Relaxed structures: Pm-3m LaMg(100) on Im-3m Cs(110)

10 cells of LaMg(100) on 6 of Cs(110), with [012] along [1-10]; the film is strained by +4.3% and −1.7% in the plane and −2.0% along its normal. The learned potential PET-MAD placed the film on the substrate, for up to three pairs of terminations. DFT then relaxed up to 6 Å on each side of the interface, with the rest of the substrate held and the rest of the film rigid, and the same atoms of each slab alone.

The interface (18 Cs, 30 La and 30 Mg atoms), relaxed in r2SCAN+rVV10:
78
Lattice="-7.1136 5.0301 0 -10.6704 -15.0902 0 0 0 34.56" pbc="T T F"
Cs -12.447 -10.061 6.726
Cs -14.226 -5.031 6.726
Cs -8.891 -5.031 6.726
Cs -10.669 -0.001 6.726
Cs -5.334 -0.001 6.726
Cs -7.112 5.029 6.726
Cs -8.892 -12.575 11.076
Cs -10.67 -7.545 11.076
Cs -5.335 -7.545 11.076
Cs -7.114 -2.515 11.076
Cs -1.778 -2.515 11.076
Cs -3.557 2.515 11.076
Cs -5.441 0.189 15.185
Cs -7.74 -10.032 15.412
Cs -8.208 -4.808 15.443
Cs -13.424 -9.887 15.451
Cs -3.391 -4.38 15.524
Cs -0.406 -0.194 15.491
Mg -9.494 -13.084 18.267
Mg -4.786 -6.739 18.273
Mg -6.182 -2.27 18.297
Mg -4.549 2.634 18.297
Mg -2.937 -0.768 18.42
Mg -7.801 1.122 18.412
Mg -11.188 -10.02 18.463
Mg -8.105 -7.886 18.528
Mg -13.179 -6.749 18.49
Mg -10.181 -4.755 18.552
La -3.646 -3.518 20.232
La -7.068 3.87 20.231
La -12.401 -12.898 20.259
La -14.225 -9.496 20.251
La -7.118 -5.203 20.273
La -8.976 -1.824 20.273
La -8.772 -10.816 20.509
La -10.68 -7.404 20.541
La -12.591 -3.916 20.55
La -5.359 0.181 20.459
Mg -2.663 -0.668 22.2
Mg -8.045 1.028 22.205
Mg -9.748 -13.607 22.275
Mg -11.597 -10.189 22.292
Mg -13.364 -6.754 22.348
Mg -4.5 -6.15 22.298
Mg -9.771 -4.572 22.29
Mg -6.244 -2.577 22.266
Mg -4.449 2.952 22.252
Mg -8.003 -7.975 22.352
La -12.463 -12.899 24.218
La -8.906 -10.887 24.218
La -14.241 -9.378 24.218
La -10.684 -7.366 24.218
La -7.128 -5.354 24.218
La -12.463 -3.845 24.218
La -3.571 -3.342 24.218
La -8.906 -1.833 24.218
La -5.349 0.179 24.218
La -7.128 3.7 24.218
Mg -9.791 -13.653 26.112
Mg -11.569 -10.132 26.112
Mg -8.012 -8.12 26.112
Mg -13.348 -6.611 26.112
Mg -4.456 -6.108 26.112
Mg -9.791 -4.599 26.112
Mg -6.234 -2.587 26.112
Mg -2.677 -0.575 26.112
Mg -8.012 0.934 26.112
Mg -4.456 2.946 26.112
La -12.458 -12.903 27.919
La -8.901 -10.891 27.919
La -14.236 -9.382 27.919
La -10.68 -7.37 27.919
La -7.123 -5.358 27.919
La -12.458 -3.849 27.919
La -3.566 -3.346 27.919
La -8.901 -1.837 27.919
La -5.345 0.175 27.919
La -7.123 3.696 27.919

The strained slab of Pm-3m LaMg(100) alone (30 La and 30 Mg atoms), relaxed in r2SCAN+rVV10:
60
Lattice="-7.1136 5.0301 0 -10.6704 -15.0902 0 0 0 23.04" pbc="T T F"
Mg -9.796 -13.5 6.646
Mg -11.494 -10.218 6.65
Mg -4.442 -6.268 6.644
Mg -7.949 -8.214 6.664
Mg -13.396 -6.515 6.667
Mg -9.864 -4.52 6.652
Mg -6.231 -2.424 6.654
Mg -2.769 -0.526 6.663
Mg -7.911 0.883 6.661
Mg -4.445 2.789 6.653
La -14.23 -9.392 8.632
La -10.674 -7.369 8.648
La -7.121 -5.341 8.631
La -3.561 -3.366 8.639
La -7.119 3.722 8.64
La -12.452 -12.898 8.714
La -8.899 -10.884 8.732
La -12.453 -3.845 8.733
La -8.899 -1.833 8.713
La -5.34 0.181 8.741
Mg -9.768 -13.677 10.638
Mg -11.583 -10.105 10.64
Mg -8.017 -8.081 10.64
Mg -13.333 -6.651 10.638
Mg -4.469 -6.084 10.639
Mg -9.768 -4.628 10.638
Mg -6.216 -2.618 10.638
Mg -2.659 -0.613 10.637
Mg -8.021 0.97 10.638
Mg -4.463 2.977 10.639
La -12.454 -12.899 12.569
La -8.897 -10.887 12.569
La -14.232 -9.378 12.569
La -10.676 -7.366 12.569
La -7.119 -5.354 12.569
La -12.454 -3.845 12.569
La -3.562 -3.342 12.569
La -8.897 -1.833 12.569
La -5.34 0.179 12.569
La -7.119 3.7 12.569
Mg -9.782 -13.653 14.464
Mg -11.56 -10.132 14.464
Mg -8.004 -8.12 14.464
Mg -13.339 -6.611 14.464
Mg -4.447 -6.108 14.464
Mg -9.782 -4.599 14.464
Mg -6.225 -2.587 14.464
Mg -2.668 -0.575 14.464
Mg -8.004 0.934 14.464
Mg -4.447 2.946 14.464
La -12.449 -12.903 16.27
La -8.892 -10.891 16.27
La -14.228 -9.382 16.27
La -10.671 -7.37 16.27
La -7.114 -5.358 16.27
La -12.449 -3.849 16.27
La -3.557 -3.346 16.27
La -8.892 -1.837 16.27
La -5.336 0.175 16.27
La -7.114 3.697 16.27

The interface (18 Cs, 30 La and 30 Mg atoms), relaxed in r2SCAN+rVV10:
78
Lattice="-7.1136 5.0301 0 -10.6704 -15.0902 0 0 0 35.84" pbc="T T F"
Cs -12.447 -10.061 7.031
Cs -14.226 -5.031 7.031
Cs -8.891 -5.031 7.031
Cs -10.669 -0.001 7.031
Cs -5.334 -0.001 7.031
Cs -7.112 5.029 7.031
Cs -8.892 -12.575 11.381
Cs -10.67 -7.545 11.381
Cs -5.335 -7.545 11.381
Cs -7.114 -2.515 11.381
Cs -1.778 -2.515 11.381
Cs -3.557 2.515 11.381
Cs -5.341 -0.057 15.521
Cs -12.13 -10.066 15.579
Cs -17.497 -9.885 15.555
Cs -3.714 -5.214 15.591
Cs -14.086 -4.991 15.591
Cs -8.965 -5.003 15.585
La -10.346 -7.429 19.295
La -12.062 -3.819 19.318
La -8.51 -1.9 19.315
La -12.179 -12.976 19.35
La -8.666 -11.044 19.356
La -13.987 -9.416 19.377
La -6.707 -5.409 19.352
La -3.171 -3.295 19.392
La -6.785 3.539 19.433
La -4.979 0.126 19.536
Mg -7.675 -8.221 21.148
Mg -11.287 -10.19 21.183
Mg -16.64 -8.741 21.243
Mg -13.011 -6.617 21.151
Mg -9.419 -4.669 21.152
Mg -11.157 -1.083 21.197
Mg -14.762 -12.159 21.296
Mg -5.892 -2.678 21.258
Mg -2.281 -0.599 21.304
Mg -7.707 0.822 21.29
La -12.115 -12.928 23.145
La -8.574 -10.945 23.078
La -13.901 -9.383 23.108
La -10.341 -7.422 23.067
La -6.777 -5.452 23.09
La -12.103 -3.895 23.074
La -3.23 -3.391 23.136
La -8.56 -1.93 23.123
La -5.002 0.116 23.122
La -6.775 3.616 23.148
Mg -11.227 -10.191 25.064
Mg -16.562 -8.682 25.064
Mg -7.67 -8.179 25.064
Mg -13.006 -6.67 25.064
Mg -9.449 -4.658 25.064
Mg -5.892 -2.646 25.064
Mg -11.227 -1.137 25.064
Mg -2.335 -0.634 25.064
Mg -7.67 0.875 25.064
Mg -4.114 2.887 25.064
La -12.117 -12.96 27.008
La -8.56 -10.948 27.008
La -13.895 -9.439 27.008
La -10.338 -7.427 27.008
La -6.781 -5.415 27.008
La -12.117 -3.906 27.008
La -3.224 -3.403 27.008
La -8.56 -1.894 27.008
La -5.003 0.118 27.008
La -6.781 3.64 27.008
Mg -11.223 -10.197 28.943
Mg -16.558 -8.687 28.943
Mg -7.666 -8.184 28.943
Mg -13.001 -6.675 28.943
Mg -9.444 -4.663 28.943
Mg -5.887 -2.651 28.943
Mg -11.223 -1.142 28.943
Mg -2.331 -0.639 28.943
Mg -7.666 0.87 28.943
Mg -4.109 2.882 28.943

The strained slab of Pm-3m LaMg(100) alone (30 La and 30 Mg atoms), relaxed in r2SCAN+rVV10:
60
Lattice="-7.1136 5.0301 0 -10.6704 -15.0902 0 0 0 23.04" pbc="T T F"
La -12.104 -12.95 6.777
La -8.547 -10.938 6.777
La -13.882 -9.429 6.777
La -10.325 -7.417 6.777
La -6.769 -5.405 6.777
La -12.104 -3.896 6.777
La -3.212 -3.393 6.777
La -8.547 -1.884 6.777
La -4.99 0.128 6.777
La -6.768 3.649 6.777
Mg -11.215 -10.179 8.583
Mg -16.55 -8.67 8.583
Mg -7.658 -8.167 8.583
Mg -12.993 -6.658 8.583
Mg -9.437 -4.646 8.583
Mg -5.88 -2.634 8.583
Mg -11.215 -1.125 8.583
Mg -2.323 -0.622 8.583
Mg -7.658 0.887 8.583
Mg -4.101 2.899 8.583
La -12.108 -12.945 10.478
La -8.551 -10.933 10.478
La -13.886 -9.424 10.478
La -10.329 -7.412 10.478
La -6.773 -5.4 10.478
La -12.108 -3.891 10.478
La -3.216 -3.388 10.478
La -8.551 -1.879 10.478
La -4.994 0.133 10.478
La -6.773 3.654 10.478
Mg -11.217 -10.178 12.385
Mg -16.553 -8.669 12.385
Mg -7.661 -8.166 12.385
Mg -12.996 -6.657 12.385
Mg -9.439 -4.645 12.385
Mg -5.882 -2.633 12.385
Mg -11.217 -1.124 12.385
Mg -2.325 -0.621 12.385
Mg -7.661 0.888 12.385
Mg -4.104 2.9 12.385
La -12.107 -12.947 14.329
La -8.55 -10.935 14.329
La -13.885 -9.426 14.329
La -10.328 -7.414 14.329
La -6.771 -5.402 14.329
La -12.107 -3.893 14.329
La -3.215 -3.39 14.329
La -8.55 -1.881 14.329
La -4.993 0.131 14.329
La -6.771 3.652 14.329
Mg -11.213 -10.184 16.263
Mg -16.548 -8.675 16.263
Mg -7.656 -8.172 16.263
Mg -12.991 -6.663 16.263
Mg -9.434 -4.651 16.263
Mg -5.878 -2.638 16.263
Mg -11.213 -1.129 16.263
Mg -2.321 -0.626 16.263
Mg -7.656 0.883 16.263
Mg -4.099 2.895 16.263
